Relaxed surfaces of NdInO3 (P63cm)

Miller indices refer to the conventional cell with roughly a = 6.5 Å, c = 12.4 Å. A slab's termination, or an adsorbate's site, needn't be the most stable one. Unless it was free, the lattice is the bulk crystal's, which may come from another functional.

A (11-20) slab (24 In, 24 Nd and 72 O atoms), relaxed in r2SCAN+rVV10:
120
Lattice="11.1985 0 0 0 12.4164 0 0 0 27.7171" pbc="T T F"
O 0 1.885 7.79
O 3.607 10.446 7.926
O 7.592 10.446 7.926
O 3.842 2.018 7.973
O 7.356 2.018 7.973
O 0 10.319 8.069
In 3.729 0.019 8.17
In 7.469 0.019 8.17
In 0 12.311 8.165
Nd 1.834 2.78 9.038
Nd 9.365 2.78 9.038
Nd 5.599 3.302 9.014
Nd 1.899 9.12 9.026
Nd 9.3 9.12 9.026
O 1.873 6.663 9.117
O 9.325 6.663 9.117
Nd 5.599 9.691 9.075
O 1.861 0.253 9.189
O 9.338 0.253 9.189
O 5.599 5.691 9.15
O 5.599 12.154 9.2
O 0 4.108 9.849
In 0 6.241 9.974
In 3.731 6.183 9.985
In 7.467 6.183 9.985
O 3.953 8.318 9.977
O 7.246 8.318 9.977
O 3.513 4.063 10.109
O 7.686 4.063 10.109
O 0 8.387 10.231
O 5.599 2.112 10.998
O 2.038 10.312 11.069
O 9.16 10.312 11.069
O 1.701 2.068 11.249
O 9.498 2.068 11.249
In 5.599 0.022 11.313
In 1.873 12.385 11.297
In 9.325 12.385 11.297
O 5.599 10.355 11.351
Nd 3.718 2.952 12.234
Nd 7.481 2.952 12.234
Nd 0 3.414 12.225
O 0 5.904 12.176
O 3.732 6.459 12.19
O 7.466 6.459 12.19
Nd 3.744 9.055 12.23
Nd 7.454 9.055 12.23
Nd 0 9.546 12.233
O 3.729 0.313 12.31
O 7.469 0.313 12.31
O 0 12.047 12.303
O 5.599 4.125 13.13
In 1.864 6.213 13.242
In 5.599 6.186 13.243
In 9.335 6.213 13.242
O 1.731 8.292 13.235
O 9.468 8.292 13.235
O 1.995 4.146 13.417
O 9.203 4.146 13.417
O 5.599 8.259 13.515
O 0 2.051 14.202
O 3.604 10.355 14.3
O 7.595 10.355 14.3
In 3.735 0.005 14.475
In 7.463 0.005 14.475
O 3.869 2.084 14.482
O 7.33 2.084 14.482
In 0 12.395 14.474
O 0 10.333 14.587
O 5.599 5.839 15.415
O 1.87 6.521 15.407
O 9.329 6.521 15.407
O 1.867 0.251 15.527
O 9.331 0.251 15.527
Nd 1.855 2.847 15.487
Nd 9.344 2.847 15.487
Nd 5.599 3.338 15.484
Nd 1.882 9.16 15.483
Nd 9.317 9.16 15.483
Nd 5.599 9.622 15.492
O 5.599 12.112 15.541
O 0 4.147 16.366
In 0 6.23 16.404
In 3.726 6.176 16.421
In 7.473 6.176 16.421
O 3.899 8.276 16.468
O 7.3 8.276 16.468
O 3.561 4.104 16.648
O 7.638 4.104 16.648
O 0 8.32 16.719
O 5.599 2.179 17.486
O 2.086 10.271 17.608
O 9.112 10.271 17.608
In 5.599 0.032 17.743
O 1.647 2.11 17.74
O 9.552 2.11 17.74
In 1.868 12.391 17.732
In 9.33 12.391 17.732
O 5.599 10.317 17.868
O 0 5.945 18.517
O 3.739 6.461 18.528
O 7.46 6.461 18.528
O 3.726 0.455 18.6
O 7.473 0.455 18.6
Nd 0 3.483 18.642
O 0 11.899 18.567
Nd 3.7 2.912 18.691
Nd 7.498 2.912 18.691
Nd 3.766 8.988 18.679
Nd 7.433 8.988 18.679
Nd 0 9.51 18.703
In 1.87 6.228 19.547
In 9.329 6.228 19.547
O 5.599 4.111 19.648
In 5.599 6.103 19.552
O 1.757 8.227 19.744
O 9.442 8.227 19.744
O 1.992 4.238 19.791
O 9.206 4.238 19.791
O 5.599 8.093 19.927

A (21-30) slab (30 In, 30 Nd and 90 O atoms), relaxed in r2SCAN+rVV10 with the first 61 atoms held:
150
Lattice="12.4164 0 0 0 17.106 0 0 0 27.032" pbc="T T F"
O 4.133 8.308 11.4
O 2.069 13.718 11.456
O 8.277 4.61 11.936
O 10.341 10.02 11.993
In 12.407 10.18 12.048
O 0.277 15.884 12.049
Nd 2.893 15.884 12.049
O 6.485 15.884 12.049
Nd 9.101 15.884 12.049
In 6.199 4.478 12.05
O 2.069 10.345 12.105
O 4.133 4.35 12.161
O 4.133 0.782 12.586
O 2.069 6.484 12.586
In 6.199 0.814 12.752
In 12.407 6.517 12.756
Nd 3.374 12.219 12.754
O 5.878 12.219 12.754
Nd 9.583 12.219 12.754
O 12.087 12.219 12.754
O 8.277 0.847 12.923
O 10.341 6.549 12.923
O 10.341 2.981 13.347
O 8.277 14.093 13.403
In 12.407 2.853 13.458
O 0.277 8.553 13.46
Nd 2.893 8.553 13.46
O 6.485 8.553 13.46
Nd 9.101 8.553 13.46
In 6.199 14.257 13.46
O 4.133 14.417 13.516
O 2.069 2.721 13.572
O 8.277 10.719 14.053
O 10.341 16.129 14.109
O 0.277 4.887 14.165
Nd 2.893 4.887 14.165
O 6.485 4.887 14.165
Nd 9.101 4.887 14.165
In 6.199 10.588 14.167
In 12.407 16.289 14.164
O 2.069 16.454 14.221
O 4.133 10.46 14.278
O 4.133 6.891 14.702
O 2.069 12.593 14.702
Nd 3.374 1.222 14.871
O 5.878 1.222 14.871
Nd 9.583 1.222 14.871
O 12.087 1.222 14.871
In 6.199 6.923 14.868
In 12.407 12.626 14.873
O 8.277 6.956 15.039
O 10.341 12.658 15.039
O 8.277 3.096 15.52
O 10.341 9.09 15.464
In 6.199 3.26 15.577
O 4.133 3.421 15.632
In 12.407 8.962 15.575
O 0.277 14.662 15.576
Nd 2.893 14.662 15.576
O 6.485 14.662 15.576
Nd 9.101 14.662 15.576
O 10.407 14.941 7.807
O 2.03 15.217 7.841
In 12.414 15.191 8.053
O 1.93 11.36 8.389
O 12.028 0.049 8.646
O 10.349 11.408 8.642
O 5.793 16.89 8.623
Nd 3.441 16.974 8.627
Nd 9.641 17.091 8.645
In 12.342 11.446 8.697
O 8.216 1.771 9.099
O 10.452 7.848 9.188
Nd 9.154 13.44 9.228
O 4.213 2.033 9.276
O 2.054 7.64 9.296
Nd 2.767 13.395 9.26
In 6.212 1.708 9.351
In 0.04 7.762 9.393
O 6.692 13.403 9.362
O 0.259 13.473 9.352
O 8.372 15.639 9.801
In 6.228 15.335 9.936
O 10.467 3.933 9.982
O 2.016 4.281 9.991
Nd 9.127 9.738 9.962
O 0.294 9.792 10.014
Nd 2.845 9.791 9.972
O 4.075 15.247 10.025
In 0.039 4.078 10.143
O 6.661 9.772 10.073
O 2.127 0.334 10.423
O 4.117 11.772 10.416
In 6.255 11.76 10.606
In 0.01 0.418 10.654
Nd 3.365 6.119 10.658
Nd 9.656 6.102 10.685
O 12.105 6.131 10.724
O 10.319 0.455 10.811
O 5.78 6.118 10.775
O 8.408 11.814 10.795
O 10.318 13.975 11.203
Nd 2.956 2.472 11.254
Nd 9.076 2.476 11.265
O 8.354 7.916 11.287
In 6.228 8.109 11.302
O 0.35 2.368 11.398
O 6.5 2.43 11.375
In 12.387 13.865 11.427
O 2.126 8.775 15.707
O 0.403 10.96 16.121
O 8.294 16.83 16.143
O 6.548 10.938 16.193
Nd 9.065 11.004 16.244
O 10.27 5.078 16.288
In 12.405 5.323 16.313
O 2.139 5.51 16.346
Nd 2.879 10.97 16.265
In 6.174 16.667 16.268
O 4.084 16.584 16.428
O 4.19 12.917 16.713
O 2.164 1.621 16.816
O 11.951 7.299 16.819
In 6.172 12.967 16.817
Nd 3.45 7.331 16.941
O 5.913 7.296 16.915
In 12.406 1.747 17
Nd 9.555 7.319 16.966
O 8.168 13.017 17.102
O 10.263 1.67 17.195
In 6.252 9.325 17.531
O 6.474 3.613 17.63
O 0.45 3.689 17.556
O 10.376 15.376 17.601
In 12.39 15.37 17.582
Nd 8.99 3.648 17.69
Nd 2.936 3.704 17.665
O 8.268 9.227 17.674
O 4.246 9.511 17.672
O 1.975 15.019 17.795
Nd 2.801 0.039 18.279
Nd 9.016 0.053 18.28
O 0.399 0.187 18.316
In 6.224 5.648 18.256
O 6.585 17.039 18.276
O 8.229 5.814 18.352
O 4.226 5.568 18.461
In 6.153 1.879 18.908
O 4.134 1.946 18.97
O 8.17 2.053 19.268

A (10-10) slab (12 In, 12 Nd and 36 O atoms), relaxed in r2SCAN+rVV10:
60
Lattice="6.4655 0 0 0 12.4164 0 0 0 25.1495" pbc="T T F"
O 4.567 4.239 7.822
O 1.898 10.448 7.822
O 6.333 0.412 7.999
O 2.201 2.031 7.979
Nd 6.399 2.814 8.026
O 0.133 6.62 7.999
O 4.265 8.24 7.979
Nd 0.067 9.022 8.026
In 1.927 0.027 8.113
In 4.539 6.235 8.113
Nd 3.219 3.349 9.663
O 0.893 4.072 9.715
Nd 3.246 9.557 9.663
O 5.573 10.28 9.715
O 5.197 2.1 9.817
O 3.234 5.858 9.831
In 1.122 6.18 9.773
O 1.268 8.308 9.817
O 3.232 12.067 9.831
In 5.343 12.388 9.773
O 2.236 2.054 11.469
O 4.229 8.262 11.469
O 6.44 0.253 11.621
O 0.025 6.461 11.621
Nd 6.461 2.895 11.681
In 4.328 6.182 11.67
Nd 0.004 9.104 11.681
In 2.137 12.391 11.67
O 4.392 4.119 11.778
O 2.074 10.327 11.778
O 1.159 4.119 13.371
O 5.307 10.327 13.371
O 3.207 0.253 13.528
Nd 3.228 2.895 13.469
In 1.096 6.182 13.48
O 3.258 6.461 13.528
Nd 3.237 9.104 13.469
In 5.37 12.391 13.48
O 5.469 2.054 13.681
O 0.997 8.262 13.681
O 1.964 2.1 15.332
O 0.001 5.858 15.319
O 4.501 8.308 15.332
O 6.465 12.067 15.319
O 4.125 4.072 15.435
In 4.355 6.18 15.376
O 2.34 10.28 15.435
In 2.111 12.388 15.376
Nd 6.452 3.349 15.487
Nd 0.013 9.557 15.487
In 5.159 0.027 17.036
In 1.306 6.235 17.036
Nd 3.166 2.814 17.124
Nd 3.3 9.022 17.124
O 3.1 0.412 17.151
O 5.433 2.031 17.171
O 3.365 6.62 17.151
O 1.032 8.24 17.171
O 1.335 4.239 17.327
O 5.131 10.448 17.327
